Relaxed structures from a DFT study of these cases:
- rutile TiO2 with 2 B for Ti and 1 O vacancy in 16 formula units; lowest arrangement found, stress-free
- anatase TiO2 with 2 B for Ti and 1 O vacancy in 16 formula units; lowest arrangement found, stress-free
- α-PbO2-type TiO2 with 2 B for Ti and 1 O vacancy in 16 formula units; lowest arrangement found, stress-free
- brookite TiO2 with 2 B for Ti and 1 O vacancy in 16 formula units; lowest arrangement found, stress-free

They can include metastable forms, forms that only their symmetry keeps from distorting, and reference structures, such as a clean host or a free molecule. Many lattices were held, and may come from another functional. Learned potentials proposed many of the starting structures, and made any amorphous part.

A crystal, started in the rutile structure (Ti14B2O31), loosely relaxed in PBEsol with the lattice free:
{"group": "Cm", "cell": {"a": 13.062, "b": 11.584, "c": 9.199, "beta": 134.06}, "sites": [["B", "4b", 0.1198, 0.3882, 0.1338], ["O", "2a", 0.0804, 0, 0.18], ["O", "2a", 0.0911, 0, 0.6967], ["O", "2a", 0.0942, 0.5, 0.7032], ["O", "2a", 0.1055, 0.5, 0.1857], ["O", "2a", 0.3966, 0, 0.3074], ["O", "2a", 0.4005, 0.5, 0.8129], ["O", "2a", 0.4045, 0.5, 0.3103], ["O", "4b", 0.0902, 0.2521, 0.6986], ["O", "4b", 0.097, 0.284, 0.1858], ["O", "4b", 0.1442, 0.3781, 0.4983], ["O", "4b", 0.1445, 0.1279, 0.0083], ["O", "4b", 0.1448, 0.1263, 0.4936], ["O", "4b", 0.1546, 0.3825, 0.024], ["O", "4b", 0.3302, 0.1242, 0.9941], ["O", "4b", 0.3363, 0.1228, 0.4933], ["O", "4b", 0.3401, 0.3788, 0.4933], ["O", "4b", 0.3449, 0.3723, 0.0059], ["O", "4b", 0.3863, 0.263, 0.7833], ["O", "4b", 0.3992, 0.2492, 0.3088], ["Ti", "2a", 0.2148, 0, 0.4434], ["Ti", "2a", 0.2473, 0, 0.0028], ["Ti", "2a", 0.2473, 0.5, 0.9858], ["Ti", "2a", 0.2617, 0.5, 0.541], ["Ti", "4b", 0.2434, 0.2427, 0.992], ["Ti", "4b", 0.2486, 0.2479, 0.5072], ["Ti", "4b", 0.4907, 0.377, 0.4987], ["Ti", "4b", 0.4943, 0.127, 0.4945], ["Ti", "4b", 0.4944, 0.354, 0.9958]]}

A crystal, started in the rutile structure (2 B, 31 O and 14 Ti atoms), loosely relaxed in PBEsol with the lattice free:
47
Lattice="4.5654 4.6584 5.8362 4.5569 4.6478 -5.8214 -4.5682 4.6504 -5.828" pbc="T T T"
O 0.918 8.379 -10.147
B 2.367 8.097 -7.278
O 1.025 8.414 -7.292
Ti 2.335 11.558 -7.279
O 3.004 7.891 -6.049
O -3.189 6.045 -5.851
O 3.182 12.488 -5.792
O 3.637 5.585 -4.424
O 0.905 8.312 -4.4
O 5.33 8.31 -4.409
O 3.593 10.12 -4.35
Ti 2.352 11.467 -4.358
Ti 2.424 7.169 -4.269
O -0.979 5.653 -4.198
Ti 0.015 4.727 -3.084
O 3.117 3.286 -2.978
Ti 4.47 4.666 -2.969
O 1.45 6.077 -3.01
O 5.938 10.579 -3.008
O 5.851 6.105 -2.872
O 3.199 7.869 -2.856
O -1.502 3.323 -2.676
Ti 4.583 9.366 -2.694
O 3.609 10.345 -1.616
O 0.907 3.804 -1.476
O -0.908 5.577 -1.48
O 0.934 8.32 -1.459
Ti 2.264 2.31 -1.446
O 3.627 5.47 -1.441
Ti 2.19 6.873 -1.381
O 5.317 8.341 -1.171
O 3.164 3.229 0.009
Ti 0.102 4.586 -0.006
O 5.912 6.041 0.003
O 3.296 7.776 -0.007
B 4.629 8.138 0.024
Ti -0.039 9.27 -0.042
Ti 4.504 4.622 0.061
O 1.361 6.085 0.071
O 5.246 8.295 1.269
Ti 2.23 2.277 1.468
O 3.682 5.554 1.466
Ti 2.221 6.97 1.69
O 3.061 3.299 2.939
O 5.879 6.091 2.919
Ti 4.507 4.68 2.98
O 3.705 5.434 4.4

A crystal, started in the rutile structure (2 B, 31 O and 14 Ti atoms), relaxed in PBEsol with the lattice free:
47
Lattice="4.6154 4.59 5.8402 4.6034 4.5922 -5.8327 -4.6169 4.5937 -5.842" pbc="T T T"
O 0.924 8.351 -10.201
B 3.409 7.018 -7.269
O 0.724 8.32 -7.336
Ti 2.366 11.423 -7.306
O 3.171 7.664 -6.055
Ti -0.003 9.153 -5.899
Ti 4.586 13.719 -5.792
O 0.7 3.652 -4.611
O 3.643 5.561 -4.463
O 0.893 8.265 -4.397
O 5.396 8.268 -4.388
O 3.601 10.033 -4.398
Ti 2.322 11.39 -4.36
Ti 2.487 7.049 -4.278
O -1.059 5.571 -4.142
Ti 0.009 4.696 -3.071
O 3.08 3.308 -3.015
O 1.45 6.035 -3.012
O 5.969 10.509 -3.025
Ti 4.568 4.609 -2.862
O 5.898 6.069 -2.861
O 3.209 7.821 -2.872
O -1.301 3.101 -2.668
Ti 4.632 9.275 -2.715
O 3.64 10.262 -1.642
O -0.892 5.552 -1.475
O 0.861 8.301 -1.47
Ti 2.304 2.331 -1.446
O 0.892 3.764 -1.443
O 3.606 5.522 -1.442
Ti 2.21 6.855 -1.382
O 5.352 8.277 -1.197
O 1.396 1.412 -0.017
O 3.159 3.221 0.049
Ti 0.081 4.613 0.019
O 5.97 5.984 -0.021
O 3.318 7.772 -0.017
O 7.813 7.813 0.005
B 4.664 8.096 0.002
O 1.381 6.056 0.069
Ti 2.217 2.296 1.447
O 3.691 5.528 1.48
Ti 2.3 6.879 1.696
Ti 4.584 4.588 2.852
O 5.943 6.032 2.908
O 3.102 3.328 2.971
O 3.741 5.674 4.402

A crystal, started in the rutile structure (2 B, 31 O and 14 Ti atoms), relaxed in r2SCAN+rVV10 with the lattice free:
47
Lattice="4.6066 4.5802 5.8525 4.5961 4.5831 -5.8467 -4.6085 4.5851 -5.8548" pbc="T T T"
O 0.924 8.333 -10.222
O 0.726 8.292 -7.354
B 3.382 7.001 -7.29
Ti 2.357 11.404 -7.32
O 3.161 7.649 -6.078
Ti 0.003 9.122 -5.913
Ti 4.588 13.7 -5.811
O 0.704 3.646 -4.628
O 3.634 5.546 -4.472
O 0.89 8.241 -4.408
O 5.384 8.25 -4.401
O 3.598 10.016 -4.401
Ti 2.321 11.372 -4.377
Ti 2.479 7.029 -4.295
O -1.054 5.558 -4.169
Ti 0.004 4.692 -3.08
O 3.076 3.299 -3.018
O 1.445 6.018 -3.014
O 5.961 10.489 -3.022
Ti 4.566 4.593 -2.87
O 5.886 6.057 -2.87
O 3.202 7.804 -2.883
O -1.301 3.095 -2.671
Ti 4.62 9.263 -2.719
O 3.636 10.235 -1.625
Ti 2.3 2.324 -1.452
O -0.888 5.544 -1.483
O 0.859 8.286 -1.475
O 0.899 3.762 -1.446
O 3.605 5.512 -1.444
Ti 2.221 6.841 -1.389
O 5.345 8.259 -1.193
O 1.384 1.41 -0.016
O 3.15 3.218 0.047
Ti 0.083 4.605 0.014
O 5.97 5.96 -0.021
O 3.313 7.769 -0.012
O 7.803 7.794 0.005
B 4.654 8.097 0.003
O 1.379 6.047 0.067
Ti 2.215 2.295 1.453
O 3.687 5.518 1.479
Ti 2.294 6.858 1.696
Ti 4.574 4.584 2.862
O 5.93 6.02 2.914
O 3.091 3.322 2.975
O 3.717 5.66 4.408

A crystal, started in the rutile structure (2 B, 31 O and 14 Ti atoms), relaxed in LDA with the lattice free:
47
Lattice="4.572 4.5442 5.7993 4.5616 4.5469 -5.7934 -4.5708 4.5458 -5.8014" pbc="T T T"
O 0.925 8.265 -10.132
O 0.728 8.218 -7.289
Ti 2.339 11.32 -7.254
B 3.369 6.953 -7.222
O 3.142 7.595 -6.014
Ti 0.004 9.05 -5.86
Ti 4.553 13.593 -5.758
O 0.7 3.607 -4.577
O 3.612 5.506 -4.432
O 0.89 8.173 -4.364
O 5.337 8.175 -4.355
O 3.567 9.929 -4.36
Ti 2.469 6.989 -4.251
Ti 2.298 11.286 -4.334
O -1.054 5.504 -4.118
O 3.048 3.28 -2.994
Ti 0.018 4.644 -3.041
O 1.442 5.969 -2.994
O 5.928 10.401 -3.003
Ti 4.531 4.56 -2.845
O 5.839 6.006 -2.839
O 3.183 7.743 -2.838
O -1.285 3.076 -2.653
Ti 4.602 9.178 -2.706
O 3.614 10.157 -1.626
O -0.878 5.499 -1.467
O 0.849 8.208 -1.465
Ti 2.288 2.307 -1.436
O 0.885 3.723 -1.435
O 3.575 5.463 -1.429
Ti 2.189 6.784 -1.379
O 5.311 8.187 -1.189
O 1.375 1.393 -0.022
Ti 0.072 4.574 0.018
O 5.915 5.919 -0.022
O 3.285 7.699 -0.018
O 7.739 7.736 0.008
B 4.622 8.017 0.001
O 3.128 3.192 0.053
O 1.367 5.992 0.076
Ti 2.199 2.272 1.441
O 3.662 5.478 1.459
Ti 2.283 6.821 1.672
Ti 4.541 4.552 2.832
O 3.064 3.299 2.943
O 5.883 5.969 2.892
O 3.698 5.616 4.37

A crystal, started in the columbite structure (2 B, 31 O and 14 Ti atoms), loosely relaxed in PBEsol with the lattice free:
47
Lattice="4.5722 5.4198 -0.0241 4.6091 -5.4504 -0.0017 0.0279 0.02 -9.7762" pbc="T T T"
O 3.35 -3.36 -9.395
O 3.557 -0.724 -9.388
O 8.198 -0.638 -9.388
O 3.359 2.006 -9.392
Ti 4.643 -4.468 -8.588
Ti 2.113 -1.855 -8.565
Ti 6.935 -1.788 -8.507
Ti 4.699 0.793 -8.452
O 5.815 -0.57 -7.891
O 5.75 2.137 -7.902
O 5.927 -3.368 -7.754
O 1.02 -0.6 -7.716
O 8.242 1.02 -6.86
O 3.373 3.376 -6.934
O 3.568 0.406 -6.793
O 3.384 -1.999 -6.708
B 3.485 -3.288 -6.066
B 3.528 -0.746 -6.041
Ti 2.243 1.965 -6.034
Ti 4.582 4.547 -6.05
O 5.715 3.431 -5.252
O 5.959 -2.141 -5.246
O 1.066 0.662 -5.249
O 3.432 -3.334 -4.69
O 3.519 -0.673 -4.667
O 8.077 -0.612 -4.523
O 3.417 2.022 -4.498
Ti 2.153 -1.905 -3.682
Ti 6.846 -1.772 -3.686
Ti 4.665 -4.501 -3.64
Ti 4.422 0.827 -3.523
O 5.839 1.994 -2.952
O 5.562 -0.655 -2.936
O 1.027 -0.645 -2.86
O 5.852 -3.377 -2.844
O 3.323 -2.113 -2.113
O 3.462 0.59 -2.06
O 8.11 0.606 -2.09
O 3.344 3.337 -2.052
Ti 6.866 1.708 -1.232
Ti 4.52 4.499 -1.244
Ti 4.508 -1.019 -1.145
Ti 2.292 1.854 -1.1
O 5.576 0.622 -0.481
O 5.828 3.359 -0.478
O 5.854 -2.1 -0.422
O 1.016 0.663 -0.4

A crystal, started in the columbite structure (2 B, 31 O and 14 Ti atoms), relaxed in PBEsol with the lattice free:
47
Lattice="4.6024 5.4794 -0.0121 4.5745 -5.4563 -0.0162 0.0305 -0.0037 -9.6909" pbc="T T T"
O 3.448 2.129 -9.497
O 3.327 -3.302 -9.263
O 8.109 -0.562 -9.333
O 3.517 -0.559 -9.235
Ti 4.618 -4.442 -8.524
Ti 2.321 -1.73 -8.482
Ti 6.904 -1.705 -8.509
Ti 4.584 0.973 -8.404
O 5.882 -3.327 -7.681
O 1.037 -0.629 -7.677
O 5.635 -0.575 -7.617
O 5.839 2.147 -7.649
O 8.133 0.717 -6.866
O 3.375 3.483 -6.869
O 3.339 -2.057 -6.801
O 3.582 0.703 -6.832
Ti 6.889 1.818 -6.111
Ti 4.699 4.612 -6.082
Ti 4.577 -0.892 -6.031
Ti 2.217 1.834 -5.999
O 1.132 0.627 -5.379
O 5.623 0.713 -5.2
O 5.846 3.42 -5.221
O 5.839 -2.036 -5.131
O 3.567 -0.596 -4.39
O 3.276 -3.516 -4.325
O 8.081 -0.421 -4.332
O 3.272 2.16 -4.314
Ti 2.273 -1.745 -3.578
Ti 6.935 -1.693 -3.608
B 8.056 0.818 -3.63
Ti 4.563 0.984 -3.645
O 1.105 -0.702 -2.758
O 5.627 -0.682 -2.782
O 5.812 2.104 -2.789
O 8.055 0.718 -2.25
O 3.347 -2.052 -1.996
O 3.6 0.878 -1.886
O 3.259 3.252 -1.919
Ti 6.812 1.891 -1.159
B 3.387 2.058 -1.2
Ti 4.73 4.805 -1.198
Ti 4.572 -0.915 -1.147
O 0.925 0.691 -0.379
O 5.847 3.441 -0.401
O 5.701 -1.94 -0.275
O 5.657 0.719 -0.348

A crystal, started in the columbite structure (2 B, 31 O and 14 Ti atoms), loosely relaxed in r2SCAN+rVV10 with the lattice free:
47
Lattice="4.5942 5.4735 -0.0079 4.5729 -5.4559 -0.0157 0.0255 -0.0069 -9.6938" pbc="T T T"
O 3.435 2.126 -9.501
O 3.324 -3.301 -9.27
O 8.093 -0.561 -9.339
O 3.506 -0.562 -9.237
Ti 4.615 -4.44 -8.527
Ti 2.311 -1.731 -8.48
Ti 6.897 -1.71 -8.514
Ti 4.575 0.971 -8.406
O 5.868 -3.325 -7.675
O 1.035 -0.624 -7.674
O 5.63 -0.576 -7.617
O 5.825 2.143 -7.645
O 8.117 0.704 -6.867
O 3.368 3.469 -6.871
O 3.336 -2.064 -6.804
O 3.567 0.692 -6.836
Ti 6.879 1.805 -6.103
Ti 4.684 4.603 -6.075
Ti 4.572 -0.9 -6.03
Ti 2.208 1.821 -5.998
O 1.126 0.619 -5.364
O 5.616 0.699 -5.195
O 5.828 3.404 -5.214
O 5.824 -2.05 -5.125
O 3.556 -0.596 -4.393
O 3.284 -3.522 -4.329
O 8.063 -0.43 -4.325
O 3.268 2.159 -4.318
Ti 2.266 -1.74 -3.58
Ti 6.918 -1.704 -3.601
B 8.054 0.811 -3.629
Ti 4.553 0.984 -3.637
O 1.114 -0.679 -2.766
O 5.62 -0.678 -2.776
O 5.799 2.106 -2.785
O 8.046 0.711 -2.253
O 3.346 -2.056 -2
O 3.583 0.879 -1.883
O 3.261 3.248 -1.915
Ti 6.811 1.883 -1.156
B 3.374 2.055 -1.197
Ti 4.731 4.801 -1.202
Ti 4.569 -0.923 -1.139
O 0.934 0.691 -0.379
O 5.835 3.433 -0.396
O 5.695 -1.956 -0.277
O 5.652 0.711 -0.346

A crystal, started in the columbite structure (2 B, 31 O and 14 Ti atoms), loosely relaxed in LDA with the lattice free:
47
Lattice="4.5559 5.4237 -0.0083 4.533 -5.4048 -0.0152 0.0253 -0.0062 -9.6206" pbc="T T T"
O 3.4 2.108 -9.419
O 8.03 -0.556 -9.263
O 3.292 -3.271 -9.196
O 3.478 -0.553 -9.166
Ti 4.576 -4.408 -8.464
Ti 2.284 -1.722 -8.419
Ti 6.836 -1.706 -8.444
Ti 4.533 0.954 -8.344
O 5.822 -3.296 -7.615
O 1.021 -0.618 -7.621
O 5.58 -0.572 -7.562
O 5.776 2.127 -7.596
O 3.303 -2.041 -6.756
O 3.542 0.69 -6.773
O 8.054 0.701 -6.814
O 3.335 3.437 -6.81
Ti 6.819 1.801 -6.064
Ti 4.533 -0.886 -5.988
Ti 4.644 4.571 -6.026
Ti 2.2 1.82 -5.949
O 1.113 0.618 -5.327
O 5.57 0.698 -5.159
O 5.787 3.374 -5.184
O 5.781 -2.02 -5.087
O 3.529 -0.595 -4.358
O 3.251 -3.477 -4.298
O 8.008 -0.422 -4.305
O 3.238 2.138 -4.272
Ti 2.246 -1.735 -3.558
Ti 6.871 -1.683 -3.576
B 7.992 0.808 -3.606
Ti 4.522 0.958 -3.609
O 5.566 -0.669 -2.759
O 5.756 2.08 -2.769
O 1.085 -0.691 -2.749
O 7.978 0.705 -2.234
O 3.311 -2.037 -1.981
O 3.56 0.866 -1.864
O 3.224 3.224 -1.899
B 3.341 2.037 -1.182
Ti 4.679 4.76 -1.191
Ti 4.525 -0.905 -1.133
Ti 6.756 1.871 -1.148
O 0.933 0.69 -0.38
O 5.782 3.402 -0.4
O 5.649 -1.934 -0.27
O 5.598 0.705 -0.342

A crystal, started in the brookite structure (2 B, 31 O and 14 Ti atoms), loosely relaxed in PBEsol with the lattice free:
47
Lattice="0.0042 5.472 5.1967 -0.0572 5.4273 -5.1494 -9.1417 0.0446 -0.0547" pbc="T T T"
Ti -1.355 4.827 -4.402
O -9.106 6.217 -4.236
O -4.565 6.335 -3.568
Ti -5.728 4.993 -3.295
O -2.193 4.989 -2.812
O -2.548 7.647 -2.762
O -7.104 6.025 -2.406
O -6.758 3.439 -2.308
Ti -3.43 6.042 -1.967
O -4.732 4.705 -1.673
O -9.085 7.371 -1.618
O -4.411 2.058 -0.943
O -4.542 7.401 -0.885
Ti -7.971 6.101 -0.783
O -0.11 9.974 -0.816
Ti -5.793 8.826 -0.739
Ti -5.713 3.297 -0.594
O -0.284 5.09 -0.258
O -2.509 5.975 -0.258
B -1.632 4.889 -0.16
O -2.443 0.693 -0.134
O -2.208 8.786 -0.097
O -2.141 3.618 -0.042
O -7.063 2.144 0.124
O -6.677 4.923 0.235
O -6.773 10.272 0.233
O -7.235 7.523 0.286
Ti -3.241 2.35 0.636
Ti -3.504 7.678 0.679
O -4.691 3.591 0.997
O -4.742 8.985 1.032
O -0.03 3.5 1.737
O -4.463 6.298 1.72
Ti -8.016 2.217 1.834
O -0.305 8.709 1.751
Ti -5.765 4.957 1.86
Ti -7.767 7.751 2.049
O -2.325 7.517 2.371
B -1.002 7.799 2.547
O -2.14 4.874 2.688
O -6.67 3.349 2.798
O -7.067 6.125 2.781
Ti -1.146 3.376 3.192
Ti -3.325 6.001 3.335
O -0.096 7.119 3.344
O -4.711 4.706 3.619
Ti -8.016 5.945 4.528

A crystal, started in the brookite structure (2 B, 31 O and 14 Ti atoms), loosely relaxed in PBEsol with the lattice free:
47
Lattice="0.0427 5.4018 5.1069 -0.0269 5.4095 -5.1151 -9.1812 -0.0133 -0.0624" pbc="T T T"
Ti -1.198 4.807 -4.433
O -9.101 6.153 -4.252
O -4.539 6.259 -3.456
Ti -5.793 4.878 -3.292
O -2.122 4.826 -2.759
O -2.447 7.467 -2.749
O -7.262 5.912 -2.4
O -6.668 3.335 -2.35
Ti -1.118 8.613 -2.026
Ti -1.036 3.362 -1.789
Ti -3.412 5.953 -1.843
B -8.499 5.844 -1.731
O -9.105 7.112 -1.713
O -9.084 1.921 -1.611
O -4.677 4.63 -1.617
O -9.099 4.732 -1.272
O -4.43 1.916 -0.915
O -4.422 7.299 -0.896
Ti -5.771 8.554 -0.664
Ti -5.765 3.372 -0.583
O -2.417 0.618 -0.204
O -2.083 8.672 -0.241
O -2.1 3.523 -0.04
O -2.514 5.866 -0.038
O -6.987 2.037 0.115
O -6.683 10.215 0.171
O -6.635 4.694 0.299
O -7.017 7.557 0.268
Ti -3.4 2.102 0.678
B -2.241 4.721 0.696
Ti -3.301 7.651 0.788
O -4.581 3.52 0.983
O -4.639 8.957 0.973
O -9.131 3.462 1.611
O -0.08 8.825 1.58
O -4.482 6.265 1.657
Ti -7.86 2.233 1.752
Ti -5.728 4.89 1.867
Ti -7.782 7.659 1.897
O -2.173 4.744 2.081
O -2.396 7.559 2.401
O -7.115 5.992 2.655
O -6.613 3.241 2.765
Ti -3.408 5.96 3.264
O -4.615 4.615 3.54
O -0.065 4.562 4.109
Ti -7.996 5.882 4.375

A crystal, started in the brookite structure (2 B, 31 O and 14 Ti atoms), loosely relaxed in PBEsol with the lattice free:
47
Lattice="-0.0107 5.3778 5.0272 0.035 5.4849 -5.1411 -9.2735 -0.0203 0.0411" pbc="T T T"
Ti -1.178 4.893 -4.325
O -9.071 6.211 -4.103
O -4.69 6.239 -3.513
O -0.118 3.553 -3.221
Ti -5.927 4.761 -3.203
O -2.265 5.09 -2.951
O -2.586 7.671 -2.843
O -6.785 3.273 -2.404
O -7.015 6.046 -2.086
Ti -1.239 8.721 -1.98
B -0.411 3.175 -1.894
Ti -3.481 5.906 -1.828
O -4.711 4.565 -1.651
O -0.012 7.429 -1.745
O -9.111 1.914 -1.608
O -4.579 1.879 -0.973
O -4.521 7.365 -1.044
O -0.972 3.938 -0.938
Ti -5.704 8.77 -0.848
Ti -5.899 3.135 -0.688
B -6.923 6.087 -0.709
O -2.462 0.75 -0.206
O -2.53 6.021 -0.226
O -2.117 8.799 -0.242
O -6.696 4.935 0.029
O -7.005 7.304 0.002
O -6.818 10.178 0.136
O -7.143 2.11 0.225
Ti -1.117 4.946 0.604
Ti -3.393 7.641 0.653
Ti -3.681 1.9 0.799
O -9.229 6.232 0.845
O -4.76 3.499 0.881
O -4.742 8.949 0.868
O -0.097 3.542 1.53
O -4.57 6.232 1.506
Ti -8.053 7.339 1.69
Ti -5.725 4.878 1.828
Ti -8.188 2.176 2.02
O -2.158 4.822 2.213
O -2.543 7.497 2.245
O -6.789 3.302 2.72
O -7.168 5.975 2.654
Ti -3.302 6.063 3.114
O -4.715 4.607 3.431
O -0.148 4.625 4.085
Ti -8.153 5.879 4.422

A crystal, started in the brookite structure (2 B, 31 O and 14 Ti atoms), relaxed in PBEsol with the lattice free:
47
Lattice="-0.0138 5.4646 5.1038 0.0502 5.4784 -5.1186 -9.1791 -0.0307 0.0573" pbc="T T T"
O -4.434 6.266 -3.46
Ti -5.663 4.942 -3.167
O -2.446 7.608 -2.656
O -2.179 4.906 -2.638
O -6.582 3.293 -2.307
O -7.094 5.995 -2.336
Ti -1.432 3.517 -1.892
Ti -3.325 6.089 -1.768
Ti -1.111 8.887 -1.639
O -4.659 4.667 -1.528
O -9.03 7.381 -1.501
O -0.129 4.698 -0.891
O -4.542 7.355 -0.875
O -4.466 1.859 -0.826
Ti -5.682 3.298 -0.681
Ti -8.033 5.954 -0.655
Ti -5.779 8.693 -0.687
B -6.909 0.676 -0.553
O -2.279 0.676 -0.195
O -2.177 8.606 -0.19
O -2.08 3.326 -0.091
O -2.489 6.018 -0.072
B -0.944 0.315 0.022
O -7.033 1.902 0.12
O -6.599 10.474 0.146
O -6.702 4.76 0.273
O -7.044 7.592 0.268
Ti -3.279 2.157 0.795
Ti -1.141 4.913 0.821
Ti -3.397 7.688 0.76
O -0.186 1.004 0.929
O -4.62 3.513 1.021
O -4.717 9.011 0.992
O -8.952 6.139 1.112
O -0.079 3.575 1.715
O -4.555 6.217 1.707
Ti -8.195 2.024 1.874
Ti -5.719 4.709 1.899
Ti -7.757 7.442 1.971
O -9.163 8.412 2.339
O -2.144 4.845 2.446
O -2.54 7.586 2.452
O -6.715 3.273 2.771
O -7.015 6.091 3.156
Ti -3.49 5.978 3.256
O -4.671 4.58 3.582
O -0.363 4.812 4.375

A crystal, started in the brookite structure (2 B, 31 O and 14 Ti atoms), loosely relaxed in r2SCAN+rVV10 with the lattice free:
47
Lattice="-0.0138 5.4588 5.1058 0.0518 5.4701 -5.1179 -9.1671 -0.0321 0.0588" pbc="T T T"
O -0.143 6.463 -4.177
O -4.435 6.264 -3.452
Ti -5.658 4.934 -3.171
O -2.18 4.894 -2.647
O -2.438 7.595 -2.649
O -6.578 3.286 -2.301
O -7.084 5.987 -2.331
Ti -1.412 3.518 -1.911
Ti -3.323 6.079 -1.767
Ti -1.103 8.875 -1.622
O -4.651 4.653 -1.529
O -9.021 7.364 -1.492
O -0.116 4.67 -0.883
O -4.534 7.34 -0.865
O -4.456 1.852 -0.82
Ti -5.673 3.288 -0.676
Ti -5.77 8.68 -0.685
B -6.919 0.665 -0.555
Ti -8.018 5.937 -0.65
O -2.272 0.662 -0.186
O -2.17 8.616 -0.17
O -2.075 3.32 -0.098
O -2.481 6.015 -0.07
B -0.937 0.307 0.027
O -7.033 1.891 0.116
O -6.605 10.455 0.147
O -6.698 4.747 0.278
O -7.026 7.568 0.274
Ti -3.266 2.16 0.798
Ti -1.142 4.902 0.824
Ti -3.385 7.679 0.767
O -4.611 3.516 1.022
O -4.707 9.002 0.996
O -8.952 6.136 1.115
O -0.073 3.572 1.725
O -4.554 6.219 1.72
Ti -8.184 2.02 1.875
Ti -5.714 4.713 1.906
Ti -7.757 7.447 1.968
O 0.016 8.495 2.201
O -2.146 4.828 2.448
O -2.517 7.562 2.456
O -6.706 3.264 2.773
O -7.021 6.08 3.16
Ti -3.475 5.97 3.268
O -4.664 4.57 3.584
O -0.345 4.819 4.37

A crystal, started in the brookite structure (2 B, 31 O and 14 Ti atoms), loosely relaxed in LDA with the lattice free:
47
Lattice="-0.0203 5.4132 5.0554 0.0422 5.4317 -5.0753 -9.0941 -0.0186 0.056" pbc="T T T"
O -0.147 6.424 -4.139
O -4.403 6.221 -3.432
Ti -5.625 4.894 -3.137
O -2.164 4.875 -2.64
O -2.426 7.554 -2.628
O -6.53 3.27 -2.288
O -7.032 5.95 -2.319
Ti -1.412 3.501 -1.892
Ti -3.302 6.04 -1.76
Ti -1.106 8.803 -1.63
O -4.618 4.629 -1.511
O -8.954 7.326 -1.483
O -0.133 4.647 -0.89
O -4.503 7.294 -0.873
O -4.434 1.844 -0.817
Ti -5.636 3.276 -0.664
Ti -7.962 5.913 -0.651
Ti -5.731 8.627 -0.689
B -6.854 0.669 -0.552
O -2.265 0.668 -0.188
O -2.16 8.538 -0.179
O -2.065 3.296 -0.098
O -2.472 5.967 -0.07
B -0.935 0.311 0.029
O -6.977 1.89 0.116
O -6.555 10.379 0.14
O -6.654 4.724 0.267
O -6.982 7.522 0.257
Ti -3.263 2.146 0.792
Ti -1.148 4.859 0.808
Ti -3.374 7.617 0.755
O -4.586 3.494 1.016
O -4.685 8.932 0.983
O -8.879 6.091 1.104
O -0.081 3.542 1.7
O -4.523 6.172 1.685
Ti -8.107 2.022 1.86
Ti -5.685 4.699 1.888
Ti -7.701 7.385 1.939
O 0.003 8.402 2.201
O -2.136 4.799 2.425
O -2.518 7.512 2.437
O -6.664 3.243 2.739
O -6.953 6.034 3.116
Ti -3.449 5.931 3.236
O -4.638 4.544 3.55
O -0.356 4.781 4.321
